Relaxed structures from a DFT study of these cases:
- the Ta-N pair (Ta on Cu's site and interstitial N) in Cu (Fm-3m); 108-site supercell
- Ta on Cu's site in Cu (Fm-3m); 108-site supercell
- interstitial N in Cu (Fm-3m); 108-site supercell

They can include metastable forms, forms that only their symmetry keeps from distorting, and reference structures, such as a clean host or a free molecule. Many lattices were held, and may come from another functional. Learned potentials proposed many of the starting structures, and made any amorphous part.

A supercell with Ta in place of Cu and interstitial N (107 Cu, 1 N and 1 Ta atoms), relaxed in r2SCAN:
109
Lattice="0 0 10.7158 10.7158 0 0 0 10.7158 0" pbc="T T T"
Cu 1.786 5.358 0
Cu 1.786 0 1.779
Cu 5.177 0 1.829
N 7.144 0 1.802
Cu 9.11 0 1.829
Cu 0.037 1.82 1.795
Cu 3.535 1.82 1.795
Cu 7.144 1.966 1.829
Cu 1.786 3.589 1.795
Cu 5.324 3.609 1.795
Cu 8.964 3.609 1.795
Cu 0.017 5.358 1.795
Cu 3.555 5.358 1.795
Cu 7.144 5.358 1.779
Cu 1.786 7.127 1.795
Cu 5.324 7.107 1.795
Cu 8.964 7.107 1.795
Cu 7.144 8.749 1.829
Cu 0.037 8.896 1.795
Cu 3.535 8.896 1.795
Cu 0.039 0 3.603
Cu 3.533 0 3.603
Cu 1.786 1.802 3.59
Cu 5.322 1.822 3.61
Cu 8.966 1.822 3.61
Cu 0.014 3.586 3.587
Cu 3.557 3.586 3.587
Cu 7.144 3.61 3.603
Cu 1.786 5.358 3.582
Cu 5.342 5.358 3.59
Cu 8.946 5.358 3.59
Cu 0.014 7.129 3.587
Cu 3.557 7.129 3.587
Cu 7.144 7.105 3.603
Cu 1.786 8.914 3.59
Cu 5.322 8.894 3.61
Cu 8.966 8.894 3.61
Cu 7.144 0 3.718
Cu 1.786 0 5.357
Cu 5.333 0 5.381
Cu 8.954 0 5.381
Cu 0.015 1.801 5.37
Cu 3.557 1.801 5.37
Cu 7.144 1.81 5.381
Cu 1.786 3.584 5.364
Cu 5.343 3.587 5.37
Cu 8.944 3.587 5.37
Cu 0.012 5.358 5.364
Cu 3.56 5.358 5.364
Cu 7.144 5.358 5.357
Cu 1.786 7.132 5.364
Cu 5.343 7.129 5.37
Cu 8.944 7.129 5.37
Cu 0.015 8.915 5.37
Cu 3.557 8.915 5.37
Cu 7.144 8.905 5.381
Cu 0.039 0 7.116
Cu 3.533 0 7.116
Cu 1.786 1.801 7.134
Cu 5.339 1.805 7.136
Cu 8.949 1.805 7.136
Cu 0.014 3.586 7.138
Cu 3.558 3.586 7.138
Cu 7.144 3.611 7.116
Cu 1.786 5.358 7.141
Cu 5.343 5.358 7.134
Cu 8.945 5.358 7.134
Cu 0.014 7.13 7.138
Cu 3.558 7.13 7.138
Cu 7.144 7.105 7.116
Cu 1.786 8.915 7.134
Cu 5.339 8.911 7.136
Cu 8.949 8.911 7.136
Cu 7.144 0 7.162
Cu 1.786 0 8.917
Cu 5.268 0 8.862
Cu 9.02 0 8.862
Cu 0.033 1.81 8.903
Cu 3.539 1.81 8.903
Cu 7.144 1.876 8.862
Cu 1.786 3.588 8.922
Cu 5.334 3.605 8.903
Cu 8.953 3.605 8.903
Cu 0.016 5.358 8.922
Cu 3.556 5.358 8.922
Cu 7.144 5.358 8.917
Cu 1.786 7.128 8.922
Cu 5.334 7.111 8.903
Cu 8.953 7.111 8.903
Cu 7.144 8.84 8.862
Cu 0.033 8.906 8.903
Cu 3.539 8.906 8.903
Ta 7.144 0 10.617
Cu 0.017 0 10.695
Cu 3.555 0 10.695
Cu 1.786 1.794 10.707
Cu 5.289 1.855 10.673
Cu 8.999 1.855 10.673
Cu 0.028 3.6 10.711
Cu 3.544 3.6 10.711
Cu 7.144 3.589 10.695
Cu 5.349 5.358 10.707
Cu 8.938 5.358 10.707
Cu 0.028 7.116 10.711
Cu 3.544 7.116 10.711
Cu 7.144 7.127 10.695
Cu 1.786 8.921 10.707
Cu 5.289 8.861 10.673
Cu 8.999 8.861 10.673

A supercell with Ta in place of Cu and interstitial N (107 Cu, 1 N and 1 Ta atoms), relaxed in r2SCAN:
109
Lattice="0 0 10.7158 10.7158 0 0 0 10.7158 0" pbc="T T T"
Ta 7.174 0 0.023
Cu 10.684 0 0.034
Cu 1.76 1.809 0.029
Cu 8.973 1.847 0.015
Cu 5.343 1.858 0.027
Cu 0.012 3.604 0.009
Cu 3.554 3.612 0.019
Cu 7.154 3.588 0.006
Cu 1.777 5.358 0.013
Cu 5.367 5.358 0.012
Cu 8.933 5.358 0.005
Cu 0.012 7.112 0.009
Cu 3.554 7.104 0.019
Cu 7.154 7.128 0.006
Cu 1.76 8.907 0.029
Cu 5.343 8.858 0.027
Cu 8.973 8.869 0.015
Cu 3.588 0 0.109
Cu 1.773 0 1.811
Cu 5.336 0 1.849
Cu 0.005 1.805 1.81
Cu 3.558 1.811 1.818
Cu 7.153 1.842 1.839
Cu 1.78 3.589 1.802
Cu 5.354 3.599 1.809
Cu 8.941 3.595 1.805
Cu -0.001 5.358 1.801
Cu 3.565 5.358 1.8
Cu 7.151 5.358 1.794
Cu 1.78 7.127 1.802
Cu 5.354 7.117 1.809
Cu 8.941 7.12 1.805
Cu 0.005 8.91 1.81
Cu 3.558 8.905 1.818
Cu 7.153 8.874 1.839
Cu 8.975 0 1.852
Cu 0.016 0 3.597
Cu 3.557 0 3.598
Cu 7.151 0 3.571
Cu 1.776 1.804 3.578
Cu 5.358 1.811 3.584
Cu 8.942 1.805 3.586
Cu 0 3.585 3.579
Cu 3.565 3.585 3.577
Cu 7.15 3.6 3.592
Cu 1.781 5.358 3.576
Cu 5.356 5.358 3.581
Cu 8.936 5.358 3.579
Cu 0 7.13 3.579
Cu 3.565 7.13 3.577
Cu 7.15 7.115 3.592
Cu 1.776 8.912 3.578
Cu 5.358 8.905 3.584
Cu 8.942 8.911 3.586
Cu 1.774 0 5.339
Cu 5.38 0 5.331
Cu 8.93 0 5.341
Cu 3.567 1.812 5.332
Cu 7.155 1.795 5.346
Cu 10.714 1.802 5.347
Cu 1.781 3.587 5.349
Cu 5.36 3.588 5.347
Cu 3.567 5.358 5.347
Cu 1.781 7.129 5.349
Cu 5.36 7.128 5.347
Cu 3.567 8.904 5.332
Cu 7.155 8.921 5.346
Cu 10.714 8.914 5.347
Cu 8.936 3.587 5.351
Cu 7.15 5.358 5.352
Cu 10.715 5.358 5.35
Cu 8.936 7.129 5.351
Cu 3.575 0 7.002
Cu 7.175 0 7.122
Cu 10.705 0 7.093
Cu 1.76 1.818 7.112
Cu 5.376 1.822 7.102
Cu 8.941 1.809 7.116
Cu 3.568 3.599 7.118
Cu 7.153 3.598 7.118
Cu 10.712 3.59 7.129
Cu 1.776 5.358 7.126
Cu 5.364 5.358 7.123
Cu 8.935 5.358 7.132
Cu 3.568 7.117 7.118
Cu 7.153 7.118 7.118
Cu 10.712 7.126 7.129
Cu 1.76 8.898 7.112
Cu 5.376 8.894 7.102
Cu 8.941 8.907 7.116
Cu 1.61 0 8.929
N 3.498 0 8.901
Cu 5.425 0 8.879
Cu 8.998 0 8.892
Cu 7.166 1.837 8.89
Cu 10.699 1.829 8.92
Cu 3.557 1.919 8.926
Cu 1.764 3.605 8.925
Cu 5.365 3.609 8.916
Cu 8.935 3.596 8.918
Cu 3.565 5.358 8.923
Cu 7.151 5.358 8.927
Cu 10.709 5.358 8.923
Cu 1.764 7.111 8.925
Cu 5.365 7.107 8.916
Cu 8.935 7.12 8.918
Cu 3.557 8.797 8.926
Cu 7.166 8.879 8.89
Cu 10.699 8.887 8.92
